Relaxed structures from a DFT study of Zr(NEtMe)4 adsorbed on bare Pt(111)

They can include metastable forms and reference structures, such as a clean host or a free molecule. Learned potentials proposed many of the starting structures, and made any amorphous part.

A slab (C12H32N4Pt100Zr), relaxed in r2SCAN+rVV10 with the first 50 atoms held:
149
Lattice="13.878 0 0 -6.939 12.0187 0 0 0 31" pbc="T T F"
Pt 0 1.603 5
Pt 2.776 1.603 5
Pt 5.551 1.603 5
Pt 8.327 1.603 5
Pt 11.102 1.603 5
Pt -1.388 4.006 5
Pt 1.388 4.006 5
Pt 4.163 4.006 5
Pt 6.939 4.006 5
Pt 9.715 4.006 5
Pt -2.776 6.41 5
Pt 0 6.41 5
Pt 2.776 6.41 5
Pt 5.551 6.41 5
Pt 8.327 6.41 5
Pt -4.163 8.814 5
Pt -1.388 8.814 5
Pt 1.388 8.814 5
Pt 4.163 8.814 5
Pt 6.939 8.814 5
Pt -5.551 11.217 5
Pt -2.776 11.217 5
Pt 0 11.217 5
Pt 2.776 11.217 5
Pt 5.551 11.217 5
Pt 1.388 0.801 7.266
Pt 4.163 0.801 7.266
Pt 6.939 0.801 7.266
Pt 9.715 0.801 7.266
Pt 12.49 0.801 7.266
Pt 0 3.205 7.266
Pt 2.776 3.205 7.266
Pt 5.551 3.205 7.266
Pt 8.327 3.205 7.266
Pt 11.102 3.205 7.266
Pt -1.388 5.609 7.266
Pt 1.388 5.609 7.266
Pt 4.163 5.609 7.266
Pt 6.939 5.609 7.266
Pt 9.715 5.609 7.266
Pt -2.776 8.012 7.266
Pt 0 8.012 7.266
Pt 2.776 8.012 7.266
Pt 5.551 8.012 7.266
Pt 8.327 8.012 7.266
Pt -4.163 10.416 7.266
Pt -1.388 10.416 7.266
Pt 1.388 10.416 7.266
Pt 4.163 10.416 7.266
Pt 6.939 10.416 7.266
Pt 0.009 0.009 9.503
Pt 11.117 0.002 9.499
Pt 1.398 2.416 9.506
Pt 4.169 2.403 9.493
Pt 6.943 2.402 9.503
Pt 9.721 2.402 9.501
Pt 5.557 4.81 9.499
Pt 8.342 4.812 9.498
Pt -4.146 7.206 9.497
Pt -1.361 7.2 9.508
Pt 6.939 7.213 9.499
Pt -5.549 9.611 9.504
Pt -2.771 9.607 9.505
Pt 0.009 9.608 9.496
Pt 2.783 9.605 9.501
Pt 5.556 9.608 9.498
Pt -4.161 12.014 9.505
Pt -1.389 12.011 9.504
Pt 1.392 12.014 9.505
Pt -1.371 2.432 9.56
Pt -2.74 4.791 9.56
Pt -0.007 4.797 9.579
Pt 2.765 4.82 9.556
Pt 1.401 7.184 9.561
Pt 4.136 7.188 9.555
Pt 0.029 1.574 11.788
Pt 2.786 1.588 11.775
Pt 5.564 1.586 11.784
Pt 8.326 1.595 11.783
Pt 11.1 1.578 11.758
Pt 1.411 3.976 11.849
Pt 4.192 3.979 11.76
Pt 6.953 4 11.779
Pt 9.705 4.007 11.776
Pt -2.778 6.436 11.77
Pt 5.592 6.415 11.774
Pt 8.345 6.414 11.785
Pt -4.159 8.821 11.791
Pt -1.383 8.815 11.783
Pt 1.379 8.834 11.768
Pt 4.191 8.83 11.774
Pt 6.956 8.815 11.794
Pt -5.536 11.203 11.793
Pt -2.768 11.212 11.791
Pt 0 11.22 11.787
Pt 2.779 11.211 11.777
Pt 5.569 11.211 11.786
Pt 0.002 6.423 11.861
Pt -1.384 3.997 12.043
Pt 2.799 6.416 12.008
H 10.811 1.838 13.914
H 3.174 3.07 14.093
N -1.324 4.098 14.124
N 2.823 6.436 14.102
H 4.213 4.87 14.178
H -2.424 5.899 14.242
H 4.934 6.475 14.164
H -1.051 7.705 14.163
H 1.806 8.289 14.192
H -0.529 2.175 14.345
Zr 0.819 5.154 14.334
H 3.578 8.416 14.308
H 10.46 4.446 14.382
C -2.449 4.886 14.646
C 4.104 5.876 14.589
C 2.702 7.813 14.598
C -1.31 2.783 14.812
C 11.272 2 14.906
H 2.49 1.753 15.024
C 2.798 2.805 15.085
C -0.817 7.714 15.233
H 11.482 1.013 15.321
H -0.32 8.673 15.448
H 10.523 2.488 15.53
N 1.705 3.677 15.47
N 0.04 6.598 15.583
H -2.368 4.942 15.74
H 2.624 7.811 15.688
H 3.636 2.873 15.797
H -0.988 2.997 15.839
H -1.771 7.702 15.776
C 4.253 5.828 16.104
H 5.165 5.277 16.338
H 0.419 1.478 16.52
H 4.341 6.819 16.549
H 3.414 5.304 16.561
C 1.3 3.448 16.856
C 0.512 6.701 16.959
H 0.383 4.012 17.054
H 1.34 6.002 17.115
H 0.935 7.706 17.117
C 1.073 1.983 17.232
H 2.012 1.432 17.269
H 2.063 3.857 17.543
H -1.013 5.466 17.893
C -0.563 6.454 18.014
H -1.36 7.195 17.95
H 0.615 1.928 18.221
H -0.132 6.512 19.016

A slab (C12H32N4Pt100Zr), relaxed in r2SCAN+rVV10 with the first 50 atoms held:
149
Lattice="13.878 0 0 -6.939 12.0187 0 0 0 31" pbc="T T F"
Pt 0 1.603 5
Pt 2.776 1.603 5
Pt 5.551 1.603 5
Pt 8.327 1.603 5
Pt 11.102 1.603 5
Pt -1.388 4.006 5
Pt 1.388 4.006 5
Pt 4.163 4.006 5
Pt 6.939 4.006 5
Pt 9.715 4.006 5
Pt -2.776 6.41 5
Pt 0 6.41 5
Pt 2.776 6.41 5
Pt 5.551 6.41 5
Pt 8.327 6.41 5
Pt -4.163 8.814 5
Pt -1.388 8.814 5
Pt 1.388 8.814 5
Pt 4.163 8.814 5
Pt 6.939 8.814 5
Pt -5.551 11.217 5
Pt -2.776 11.217 5
Pt 0 11.217 5
Pt 2.776 11.217 5
Pt 5.551 11.217 5
Pt 1.388 0.801 7.266
Pt 4.163 0.801 7.266
Pt 6.939 0.801 7.266
Pt 9.715 0.801 7.266
Pt 12.49 0.801 7.266
Pt 0 3.205 7.266
Pt 2.776 3.205 7.266
Pt 5.551 3.205 7.266
Pt 8.327 3.205 7.266
Pt 11.102 3.205 7.266
Pt -1.388 5.609 7.266
Pt 1.388 5.609 7.266
Pt 4.163 5.609 7.266
Pt 6.939 5.609 7.266
Pt 9.715 5.609 7.266
Pt -2.776 8.012 7.266
Pt 0 8.012 7.266
Pt 2.776 8.012 7.266
Pt 5.551 8.012 7.266
Pt 8.327 8.012 7.266
Pt -4.163 10.416 7.266
Pt -1.388 10.416 7.266
Pt 1.388 10.416 7.266
Pt 4.163 10.416 7.266
Pt 6.939 10.416 7.266
Pt 2.764 0.049 9.546
Pt 5.554 0.004 9.49
Pt 8.335 0.004 9.5
Pt 11.116 0.005 9.489
Pt 0.021 0.056 9.548
Pt 6.939 2.415 9.486
Pt 9.723 2.417 9.484
Pt -2.748 4.794 9.501
Pt 5.537 4.795 9.496
Pt 8.329 4.815 9.503
Pt -1.393 7.199 9.483
Pt 1.394 7.199 9.49
Pt 4.182 7.2 9.486
Pt 6.953 7.204 9.505
Pt 9.712 7.202 9.504
Pt -5.546 9.632 9.491
Pt -2.785 9.611 9.482
Pt 0.001 9.61 9.497
Pt 2.791 9.61 9.498
Pt 5.574 9.611 9.485
Pt -1.333 2.399 9.562
Pt 4.117 2.393 9.556
Pt 0.038 4.764 9.559
Pt 2.746 4.763 9.552
Pt 1.389 2.402 9.912
Pt 5.61 1.601 11.747
Pt 11.058 1.606 11.738
Pt -0.027 6.457 11.735
Pt 2.825 6.459 11.736
Pt -2.735 11.17 11.732
Pt 5.539 11.171 11.734
Pt 8.334 1.604 11.775
Pt -1.424 4.043 11.803
Pt 4.219 4.029 11.78
Pt 6.961 4.015 11.787
Pt 9.705 4.017 11.784
Pt -2.787 6.421 11.793
Pt 5.581 6.416 11.788
Pt 8.336 6.41 11.804
Pt -4.156 8.796 11.783
Pt -1.38 8.814 11.77
Pt 1.4 8.829 11.767
Pt 4.18 8.812 11.774
Pt 6.952 8.796 11.786
Pt -5.543 11.168 11.757
Pt 0.023 11.212 11.781
Pt 2.778 11.211 11.776
Pt 2.849 1.559 12.131
Pt 1.405 4.124 12.141
Pt -0.055 1.586 12.16
H 11.283 1.185 13.952
H 0.654 7.267 13.989
H -2.063 3.64 14.114
H -4.408 11.3 14.105
N 3.239 1.259 14.234
H 5.351 1.413 14.171
N 1.488 4.573 14.243
H 2.861 6.2 14.221
H 5.923 11.201 14.207
N -0.512 1.249 14.273
H 3.603 4.62 14.346
H -0.557 5.024 14.306
H -2.677 11.44 14.263
H -6.236 11.521 14.287
Zr 1.347 2.39 14.429
H 4.523 2.95 14.383
C -3.63 11.849 14.637
C 11.989 1.571 14.715
C 4.493 1.899 14.665
C 2.742 5.204 14.671
C 6.677 11.867 14.655
C 0.338 5.292 14.867
C 11.694 3.018 15.01
C 0.434 6.806 14.96
H 10.649 3.114 15.313
H -0.535 7.191 15.283
H 11.794 0.97 15.612
H 4.622 1.802 15.746
H 1.191 7.138 15.672
H 6.636 11.765 15.746
H -1.551 3.406 15.809
H 2.749 5.315 15.761
H 0.239 4.883 15.882
C -3.755 11.603 16.134
H -3.761 10.525 16.305
H 3.125 3.194 16.421
H 2.255 0.002 16.526
N 1.172 2.393 16.51
H 4.017 0.002 16.701
H -0.63 1.472 16.961
C 2.359 2.928 17.154
C 0.219 1.905 17.489
H 2.157 3.838 17.733
H 2.814 2.191 17.836
H -0.722 3.815 17.926
H 0.677 1.089 18.076
C -0.302 2.962 18.463
H -1.089 2.534 19.087
H 0.48 3.329 19.127

The free adsorbate (C12H32N4Zr), relaxed in r2SCAN+rVV10:
49
C12H32N4Zr
Zr -0.17 0.339 -0.335
C -2.49 -2.524 -1.811
C -2.47 -1.058 -1.387
N -1.346 -0.287 -1.89
C -1.318 -0.121 -3.323
H -2.581 -2.621 -2.893
H -1.572 -3.024 -1.497
H -3.337 -3.043 -1.359
H -2.451 -1.021 -0.283
H -3.421 -0.58 -1.679
H -0.514 0.563 -3.597
H -1.151 -1.064 -3.862
H -2.262 0.303 -3.698
C -0.759 1.499 3.513
C -0.427 1.999 2.11
N -1.237 1.424 1.05
C -2.633 1.792 1.111
H -0.702 0.409 3.557
H -1.766 1.795 3.809
H -0.064 1.913 4.246
H -0.507 3.099 2.091
H 0.632 1.781 1.895
H -3.15 1.372 1.984
H -3.154 1.436 0.22
H -2.758 2.885 1.153
C 0.398 -2.421 2.688
C 1.2 -1.425 1.853
N 0.778 -1.328 0.468
C 1.182 -2.47 -0.325
H 0.491 -3.435 2.297
H -0.66 -2.151 2.681
H 0.746 -2.431 3.723
H 1.116 -0.435 2.318
H 2.27 -1.69 1.901
H 0.884 -2.334 -1.368
H 0.73 -3.414 0.013
H 2.276 -2.608 -0.306
C 3.65 0.642 -1.012
C 2.37 0.817 -1.825
N 1.307 1.525 -1.13
C 1.545 2.943 -0.98
H 4.398 0.084 -1.58
H 3.431 0.094 -0.094
H 4.088 1.604 -0.743
H 2.001 -0.179 -2.107
H 2.598 1.328 -2.775
H 1.688 3.431 -1.955
H 2.432 3.17 -0.371
H 0.688 3.417 -0.496

A slab (C12H32N4Pt100Zr), relaxed in rev-vdW-DF2 with the first 50 atoms held:
149
Lattice="13.9793 0 0 -6.9897 12.1064 0 0 0 31.2263" pbc="T T F"
Pt 0 1.615 5.037
Pt 2.796 1.615 5.037
Pt 5.591 1.615 5.037
Pt 8.388 1.615 5.037
Pt 11.183 1.615 5.037
Pt -1.398 4.035 5.037
Pt 1.398 4.035 5.037
Pt 4.193 4.035 5.037
Pt 6.99 4.035 5.037
Pt 9.786 4.035 5.037
Pt -2.796 6.457 5.037
Pt 0 6.457 5.037
Pt 2.796 6.457 5.037
Pt 5.591 6.457 5.037
Pt 8.388 6.457 5.037
Pt -4.193 8.878 5.037
Pt -1.398 8.878 5.037
Pt 1.398 8.878 5.037
Pt 4.193 8.878 5.037
Pt 6.99 8.878 5.037
Pt -5.592 11.299 5.037
Pt -2.796 11.299 5.037
Pt 0 11.299 5.037
Pt 2.796 11.299 5.037
Pt 5.591 11.299 5.037
Pt 1.398 0.807 7.319
Pt 4.193 0.807 7.319
Pt 6.99 0.807 7.319
Pt 9.786 0.807 7.319
Pt 12.581 0.807 7.319
Pt 0 3.228 7.319
Pt 2.796 3.228 7.319
Pt 5.591 3.228 7.319
Pt 8.388 3.228 7.319
Pt 11.183 3.228 7.319
Pt -1.398 5.65 7.319
Pt 1.398 5.65 7.319
Pt 4.193 5.65 7.319
Pt 6.99 5.65 7.319
Pt 9.786 5.65 7.319
Pt -2.796 8.07 7.319
Pt 0 8.07 7.319
Pt 2.796 8.07 7.319
Pt 5.591 8.07 7.319
Pt 8.388 8.07 7.319
Pt -4.193 10.492 7.319
Pt -1.398 10.492 7.319
Pt 1.398 10.492 7.319
Pt 4.193 10.492 7.319
Pt 6.99 10.492 7.319
Pt 0.01 0.009 9.572
Pt 11.198 0.003 9.569
Pt 1.409 2.434 9.574
Pt 4.2 2.422 9.563
Pt 6.995 2.421 9.573
Pt 9.793 2.422 9.569
Pt -1.379 2.45 9.627
Pt -2.758 4.827 9.629
Pt -0.005 4.833 9.645
Pt 5.599 4.846 9.569
Pt 8.403 4.847 9.569
Pt 2.788 4.858 9.626
Pt 1.413 7.239 9.627
Pt 4.17 7.243 9.623
Pt -4.177 7.259 9.567
Pt -1.373 7.253 9.576
Pt 6.992 7.266 9.569
Pt -5.587 9.682 9.574
Pt -2.791 9.679 9.575
Pt 0.007 9.68 9.564
Pt 2.804 9.678 9.569
Pt 5.599 9.68 9.567
Pt -4.19 12.102 9.573
Pt -1.397 12.101 9.574
Pt 1.403 12.104 9.575
Pt 11.182 1.596 11.839
Pt 4.226 4.013 11.845
Pt 1.39 8.902 11.845
Pt 0.032 1.589 11.87
Pt 2.81 1.602 11.856
Pt 5.606 1.602 11.867
Pt 8.389 1.611 11.866
Pt 1.425 4.01 11.932
Pt 7.006 4.032 11.865
Pt 9.78 4.037 11.859
Pt -2.795 6.483 11.852
Pt 0.006 6.471 11.941
Pt 5.633 6.463 11.856
Pt 8.408 6.461 11.87
Pt -4.187 8.885 11.874
Pt -1.391 8.882 11.864
Pt 4.223 8.898 11.854
Pt 7.008 8.881 11.876
Pt -5.574 11.288 11.876
Pt -2.786 11.296 11.874
Pt 0.002 11.305 11.869
Pt 2.801 11.297 11.86
Pt 5.612 11.296 11.868
Pt -1.385 4.028 12.128
Pt 2.819 6.468 12.094
H 10.982 1.798 14.024
H 3.216 3.162 14.182
N -1.306 4.135 14.231
N 2.839 6.514 14.211
H 4.25 4.956 14.307
H -2.43 5.934 14.342
H 4.959 6.576 14.262
H -1.017 7.753 14.259
H 1.794 8.367 14.271
Zr 0.844 5.207 14.437
H 3.576 8.514 14.396
H -0.477 2.215 14.454
H 10.566 4.462 14.498
C 4.131 5.973 14.705
C 2.699 7.9 14.692
C -2.441 4.916 14.757
C -1.272 2.818 14.924
C 11.422 2.009 15.026
H 2.555 1.818 15.114
C 2.851 2.881 15.182
C -0.802 7.759 15.342
H 11.649 1.034 15.483
H 10.645 2.503 15.625
N 1.745 3.738 15.586
H -0.311 8.726 15.573
N 0.056 6.641 15.706
H 2.616 7.912 15.791
H 3.7 2.955 15.892
H -2.355 4.979 15.859
H -1.774 7.741 15.87
H -0.951 3.043 15.958
C 4.291 5.956 16.225
H 5.217 5.414 16.465
H 0.476 1.505 16.661
H 3.454 5.431 16.706
H 4.376 6.964 16.653
C 1.355 3.492 16.979
C 0.507 6.745 17.095
H 0.425 4.043 17.192
H 1.342 6.048 17.265
H 0.923 7.761 17.261
H 2.104 1.47 17.369
C 1.153 2.019 17.357
H 2.126 3.913 17.663
H -1.024 5.487 18.017
C -0.586 6.489 18.138
H -1.399 7.224 18.059
H 0.72 1.96 18.367
H -0.166 6.56 19.152

A slab (C12H32N4Pt100Zr), relaxed in vdW-DF2 with the first 50 atoms held:
149
Lattice="14.5539 0 0 -7.2769 12.604 0 0 0 32.5097" pbc="T T F"
Pt 0 1.681 5.243
Pt 2.911 1.681 5.243
Pt 5.821 1.681 5.243
Pt 8.732 1.681 5.243
Pt 11.643 1.681 5.243
Pt -1.456 4.201 5.243
Pt 1.456 4.201 5.243
Pt 4.366 4.201 5.243
Pt 7.277 4.201 5.243
Pt 10.188 4.201 5.243
Pt -2.911 6.722 5.243
Pt 0 6.722 5.243
Pt 2.911 6.722 5.243
Pt 5.821 6.722 5.243
Pt 8.732 6.722 5.243
Pt -4.366 9.243 5.243
Pt -1.456 9.243 5.243
Pt 1.456 9.243 5.243
Pt 4.366 9.243 5.243
Pt 7.277 9.243 5.243
Pt -5.821 11.763 5.243
Pt -2.911 11.763 5.243
Pt 0 11.763 5.243
Pt 2.911 11.763 5.243
Pt 5.821 11.763 5.243
Pt 1.456 0.84 7.62
Pt 4.366 0.84 7.62
Pt 7.277 0.84 7.62
Pt 10.188 0.84 7.62
Pt 13.098 0.84 7.62
Pt 0 3.361 7.62
Pt 2.911 3.361 7.62
Pt 5.821 3.361 7.62
Pt 8.732 3.361 7.62
Pt 11.643 3.361 7.62
Pt -1.456 5.882 7.62
Pt 1.456 5.882 7.62
Pt 4.366 5.882 7.62
Pt 7.277 5.882 7.62
Pt 10.188 5.882 7.62
Pt -2.911 8.402 7.62
Pt 0 8.402 7.62
Pt 2.911 8.402 7.62
Pt 5.821 8.402 7.62
Pt 8.732 8.402 7.62
Pt -4.366 10.923 7.62
Pt -1.456 10.923 7.62
Pt 1.456 10.923 7.62
Pt 4.366 10.923 7.62
Pt 7.277 10.923 7.62
Pt 4.359 2.53 9.949
Pt -4.347 7.558 9.949
Pt 0 10.078 9.946
Pt 0.002 0.028 9.958
Pt 2.901 0.006 9.961
Pt 8.73 0 9.959
Pt 11.655 0.007 9.95
Pt 7.272 2.527 9.957
Pt 10.19 2.528 9.951
Pt -1.436 2.575 10.04
Pt 1.458 2.559 9.969
Pt -2.862 5.026 10.039
Pt 2.878 5.064 10.041
Pt 5.811 5.051 9.953
Pt 8.745 5.054 9.952
Pt -1.42 7.546 9.969
Pt 1.456 7.526 10.041
Pt 4.309 7.531 10.032
Pt 7.267 7.57 9.952
Pt -2.912 10.077 9.961
Pt 2.909 10.07 9.954
Pt 5.819 10.079 9.95
Pt 8.727 10.086 9.96
Pt -1.467 12.602 9.958
Pt -0.01 5.039 10.072
Pt 2.908 1.679 12.345
Pt 8.719 1.683 12.347
Pt 11.628 1.657 12.304
Pt 4.386 4.179 12.328
Pt 7.277 4.207 12.347
Pt 10.162 4.212 12.339
Pt 5.86 6.738 12.332
Pt -2.925 6.77 12.333
Pt 1.422 9.279 12.324
Pt 4.392 9.273 12.332
Pt 2.902 11.762 12.342
Pt 0.03 1.652 12.366
Pt 5.821 1.67 12.354
Pt 8.744 6.739 12.355
Pt -4.374 9.264 12.364
Pt -1.462 9.25 12.351
Pt 7.287 9.255 12.366
Pt -5.814 11.755 12.367
Pt -2.916 11.768 12.362
Pt -0.018 11.779 12.356
Pt 5.835 11.767 12.356
Pt 1.463 4.182 12.496
Pt -0.005 6.736 12.5
Pt -1.466 4.192 12.718
Pt 2.921 6.742 12.666
H 11.487 1.952 14.684
H 3.225 3.375 14.86
N -1.371 4.33 14.884
N 2.887 6.761 14.855
H -1.02 7.967 14.935
H 1.867 8.639 14.908
H 4.323 5.211 14.971
H -2.497 6.14 14.993
H 5.017 6.823 14.963
H -0.569 2.393 15.141
Zr 0.836 5.426 15.079
H 3.629 8.768 15.076
H 11.071 4.689 15.162
C 2.748 8.171 15.343
C -2.518 5.137 15.411
C 4.198 6.215 15.37
C -1.357 2.995 15.593
C 11.894 2.181 15.676
H 2.564 2.023 15.76
C 2.858 3.076 15.839
C -0.802 8.001 16.003
H 12.115 1.228 16.165
H -0.302 8.958 16.209
H 11.117 2.686 16.252
N 1.728 3.936 16.255
N 0.061 6.867 16.399
H 2.64 8.175 16.43
H -2.429 5.203 16.503
H -1.76 7.998 16.539
H 3.69 3.147 16.556
H -1.056 3.221 16.622
C 4.331 6.178 16.908
H 5.25 5.64 17.155
H 4.406 7.176 17.342
H 0.452 1.689 17.358
H 3.495 5.654 17.371
C 1.346 3.676 17.669
C 0.492 6.998 17.812
H 0.427 4.223 17.888
H 2.078 1.639 18.044
C 1.137 2.19 18.044
H 1.322 6.315 18.001
H 0.887 8.013 17.969
H 2.122 4.086 18.337
H -1.038 5.73 18.733
C -0.623 6.735 18.849
H -1.44 7.451 18.751
H 0.718 2.132 19.051
H -0.218 6.824 19.861
